Relaxed crystal structures

SiO2 (C2/m), relaxed in r2SCAN:
{"group": "C2/m", "cell": {"a": 10.447, "b": 15.105, "c": 8.938, "beta": 105.59}, "sites": [["Si", "8j", 0.0976, 0.1023, 0.3108], ["Si", "8j", 0.148, 0.2557, 0.1051], ["Si", "8j", 0.1958, 0.1025, 0.6702], ["O", "4e", 0.25, 0.25, 0], ["O", "4g", 0, 0.2745, 0], ["O", "4i", 0.1197, 0, 0.2728], ["O", "4i", 0.2373, 0, 0.7037], ["O", "8j", 0.0591, 0.122, 0.7166], ["O", "8j", 0.1541, 0.163, 0.1961], ["O", "8j", 0.1761, 0.1241, 0.4886], ["O", "8j", 0.1886, 0.3358, 0.228]]}

SiO2 (Fddd), relaxed in r2SCAN:
{"group": "Fddd", "origin": 1, "cell": {"a": 12.4, "b": 24.836, "c": 7.185}, "sites": [["Si", "32h", 0.0707, 0.0539, 0.7521], ["Si", "32h", 0.2539, 0.079, 0.0367], ["O", "16g", 0, 0, 0.7561], ["O", "16f", 0, 0.1913, 0], ["O", "32h", 0.1333, 0.0598, 0.5554], ["O", "32h", 0.1562, 0.053, 0.9208], ["O", "32h", 0.007, 0.106, 0.2223]]}

SiO2 (C2/c), relaxed in PBE0:
{"group": "C2/c", "cell": {"a": 11.324, "b": 8.603, "c": 10.265, "beta": 107.32}, "sites": [["Si", "4e", 0, 0.827, 0.25], ["Si", "8f", 0.1469, 0.0598, 0.4395], ["Si", "8f", 0.2555, 0.6445, 0.3069], ["Si", "8f", 0.9897, 0.357, 0.3964], ["O", "8f", 0.0307, 0.9417, 0.3815], ["O", "8f", 0.1194, 0.7206, 0.2629], ["O", "8f", 0.0982, 0.2316, 0.4597], ["O", "8f", 0.2202, 0.0703, 0.3267], ["O", "8f", 0.236, 0.9918, 0.5813], ["O", "8f", 0.8571, 0.275, 0.3741], ["O", "4e", 0, 0.414, 0.25], ["O", "4b", 0, 0.5, 0.5]]}
